Relaxed structures: Pnma BiCuS2(100) on P-3m1 AgScSe2(10-14)

1 cell of BiCuS2(100) on 1 of AgScSe2(10-14), with [010] along [1-210]; the film is strained by +4.2% and −0.2% in the plane and −1.1% along its normal. The learned potential PET-MAD placed the film on the substrate, for up to three pairs of terminations. DFT then relaxed up to 6 Å on each side of the interface, with the rest of the substrate held and the rest of the film rigid, and the same atoms of each slab alone.

The interface (15 Ag, 16 Bi, 16 Cu, 32 S, 15 Sc and 30 Se atoms), relaxed in r2SCAN+rVV10:
124
Lattice="3.8851 0 0 0 14.9856 0 0 0 60.48" pbc="T T F"
Se 1.944 11.603 7.184
Sc 0.001 10.142 8.214
Ag 0.006 2.417 8.287
Se 0 14.815 8.535
Se 1.941 8.29 8.786
Sc 1.942 13.129 9.319
Ag 1.939 5.838 9.653
Se 1.945 3.062 9.971
Se 0.002 11.535 10.435
Sc 3.882 1.131 10.936
Ag 3.879 8.644 10.874
Se 3.884 5.879 11.625
Se 1.942 14.543 11.791
Sc 1.941 4.234 12.482
Ag 1.943 11.706 12.455
Se 1.942 8.931 13.019
Se 0 2.542 13.314
Sc 0 7.247 13.906
Ag 0 14.74 13.906
Se 0 11.952 14.499
Se 1.942 5.564 14.794
Ag 1.942 2.776 15.386
Sc 1.942 10.269 15.386
Se 1.942 14.974 15.979
Se 0 8.585 16.274
Ag 0 5.798 16.866
Sc 0 13.291 16.866
Se 0 3.01 17.458
Se 1.942 11.607 17.754
Sc 1.942 1.327 18.346
Ag 1.942 8.819 18.346
Se 1.942 6.032 18.938
Se 0 14.629 19.234
Sc 0 4.348 19.826
Ag 0 11.841 19.826
Se 0 9.054 20.418
Se 1.942 2.665 20.714
Sc 1.942 7.37 21.306
Ag 1.942 14.863 21.306
Se 1.942 12.075 21.898
Se 0 5.687 22.193
Ag 0 2.899 22.786
Sc 0 10.392 22.786
Se 0 0.111 23.378
Se 1.942 8.708 23.673
Ag 1.962 5.949 24.256
Sc 1.932 13.424 24.266
Se 1.963 3.178 24.755
Se 3.876 11.741 25.186
Sc 0.022 1.527 25.732
Ag 3.849 9.047 25.788
Se 0.057 6.397 26.296
Se 1.942 14.781 26.582
Sc 1.99 4.56 27.078
Ag 0.434 11.846 27.726
Se 0.05 2.953 27.948
Se 2.138 9.382 28.244
Ag 0.072 14.652 28.472
Sc 0.159 7.468 28.838
Se 2.06 5.823 29.359
S 0.528 12.264 30.153
S 2.672 0.445 30.516
Bi 2.152 10.109 30.897
Bi 0.698 2.224 31.041
Cu 2.477 13.19 31.146
Cu 0.83 5.811 31.548
S 0.36 8.141 31.498
S 2.806 4.567 32
S 2.548 13.241 33.412
S 0.728 1.618 33.585
Cu 0.632 7.902 33.922
Bi 0.598 11.496 33.997
Cu 2.669 0.451 34.166
Bi 2.812 3.969 34.447
S 2.591 9.018 34.683
S 0.817 5.777 34.86
S 2.62 0.216 36.435
S 0.675 11.934 36.512
Bi 0.675 1.935 37.068
Cu 0.674 5.497 37.128
Cu 2.616 12.984 37.207
Bi 2.613 9.429 37.27
S 2.616 4.441 37.823
S 0.673 7.707 37.903
S 2.615 13.133 39.489
S 0.675 1.416 39.573
Bi 0.674 11.413 40.119
Cu 0.676 7.853 40.188
Cu 2.619 0.364 40.262
Bi 2.621 3.919 40.326
S 2.619 8.909 40.877
S 0.676 5.642 40.958
S 2.62 0.216 42.545
S 0.675 11.934 42.621
Bi 0.675 1.935 43.178
Cu 0.674 5.497 43.237
Cu 2.616 12.984 43.316
Bi 2.613 9.429 43.379
S 2.616 4.441 43.933
S 0.673 7.707 44.013
S 2.615 13.133 45.598
S 0.675 1.416 45.682
Bi 0.674 11.413 46.228
Cu 0.676 7.853 46.298
Cu 2.619 0.364 46.371
Bi 2.621 3.919 46.435
S 2.619 8.909 46.986
S 0.676 5.642 47.067
S 2.62 0.146 48.664
S 0.675 11.894 48.746
Cu 0.677 5.457 49.332
Bi 0.676 1.844 49.42
Bi 2.612 9.463 49.53
Cu 2.618 12.955 49.479
S 0.673 7.693 49.955
S 2.618 4.424 50.11
S 2.607 12.712 51.759
Cu 2.622 14.93 51.802
S 0.677 1.134 51.862
Cu 0.661 7.734 52.199
Bi 2.617 4.147 52.656
S 2.613 9.215 52.654
Bi 0.636 11.196 52.979
S 0.675 5.795 53.311

The slab of P-3m1 AgScSe2(10-14) alone (15 Ag, 15 Sc and 30 Se atoms), relaxed in r2SCAN+rVV10:
60
Lattice="3.8851 0 0 0 14.9856 0 0 0 35.84" pbc="T T F"
Se 1.944 11.603 6.684
Sc 0.001 10.142 7.714
Ag 0.006 2.417 7.787
Se 0 14.815 8.036
Se 1.941 8.29 8.286
Sc 1.942 13.129 8.82
Ag 1.939 5.838 9.153
Se 1.945 3.062 9.471
Se 0.002 11.535 9.935
Sc 3.882 1.131 10.436
Ag 3.879 8.644 10.374
Se 3.884 5.879 11.125
Se 1.942 14.543 11.291
Sc 1.941 4.234 11.982
Ag 1.943 11.706 11.956
Se 1.942 8.931 12.519
Se 0 2.542 12.815
Sc 0 7.247 13.407
Ag 0 14.74 13.407
Se 0 11.952 13.999
Se 1.942 5.564 14.294
Ag 1.942 2.776 14.886
Sc 1.942 10.269 14.886
Se 1.942 14.974 15.479
Se 0 8.585 15.774
Ag 0 5.798 16.366
Sc 0 13.291 16.366
Se 0 3.01 16.958
Se 1.942 11.607 17.254
Sc 1.942 1.327 17.846
Ag 1.942 8.819 17.846
Se 1.942 6.032 18.438
Se 0 14.629 18.734
Sc 0 4.348 19.326
Ag 0 11.841 19.326
Se 0 9.054 19.918
Se 1.942 2.665 20.214
Sc 1.942 7.37 20.806
Ag 1.942 14.863 20.806
Se 1.942 12.075 21.398
Se 0 5.687 21.694
Ag 0 2.899 22.286
Sc 0 10.392 22.286
Se 0 0.111 22.878
Se 1.942 8.708 23.173
Ag 1.94 5.872 23.734
Sc 1.942 13.382 23.759
Se 1.945 3.169 24.395
Se 0 11.757 24.584
Sc 0.003 1.497 25.221
Ag 1.948 8.185 25.703
Se 0.004 6.088 25.898
Se 1.942 14.691 26.105
Ag 0.006 10.189 26.559
Sc 1.948 4.345 26.93
Se 0.005 2.73 27.689
Ag 3.882 0.113 27.842
Se 1.948 9.23 28.126
Sc 0.006 7.251 28.239
Se 1.949 5.747 29.168

The strained slab of Pnma BiCuS2(100) alone (16 Bi, 16 Cu and 32 S atoms), relaxed in r2SCAN+rVV10:
64
Lattice="3.8851 0 0 0 14.9856 0 0 0 38.4" pbc="T T F"
S 2.422 0.147 7.644
Bi 2.634 9.397 7.892
Bi 0.499 1.8 8.346
S 0.976 11.342 8.283
Cu 2.084 13.268 8.766
S 2.6 4.593 9.114
Cu 0.656 5.782 9.123
S 0.73 7.983 9.21
S 0.645 1.472 10.874
S 2.647 13.173 10.928
Bi 0.712 11.395 11.437
Cu 0.701 7.858 11.508
Cu 2.593 0.403 11.624
Bi 2.603 3.965 11.604
S 2.637 8.96 12.182
S 0.661 5.681 12.297
S 2.614 0.219 13.885
S 0.669 11.937 13.961
Bi 0.669 1.938 14.518
Cu 0.668 5.5 14.577
Bi 2.607 9.432 14.719
Cu 2.61 12.987 14.657
S 2.61 4.444 15.273
S 0.668 7.71 15.353
S 2.609 13.136 16.938
S 0.669 1.419 17.022
Cu 0.671 7.856 17.638
Bi 0.668 11.416 17.569
Cu 2.613 0.367 17.712
Bi 2.615 3.922 17.776
S 2.613 8.912 18.326
S 0.67 5.645 18.408
S 2.614 0.219 19.994
S 0.669 11.937 20.071
Bi 0.669 1.938 20.627
Cu 0.668 5.5 20.687
Bi 2.607 9.432 20.828
Cu 2.61 12.987 20.766
S 2.61 4.444 21.382
S 0.668 7.71 21.462
S 2.609 13.136 23.047
S 0.669 1.419 23.131
Cu 0.671 7.856 23.747
Bi 0.668 11.416 23.678
Cu 2.613 0.367 23.821
Bi 2.615 3.922 23.885
S 2.613 8.912 24.435
S 0.67 5.645 24.517
S 2.614 0.149 26.113
S 0.669 11.897 26.196
Cu 0.671 5.46 26.782
Bi 0.67 1.847 26.869
Cu 2.612 12.957 26.929
Bi 2.607 9.466 26.98
S 0.667 7.696 27.405
S 2.612 4.427 27.559
S 2.601 12.715 29.209
S 0.672 1.137 29.312
Cu 2.616 14.933 29.252
Cu 0.655 7.737 29.648
Bi 2.611 4.15 30.105
S 2.607 9.218 30.103
Bi 0.631 11.199 30.429
S 0.669 5.798 30.76
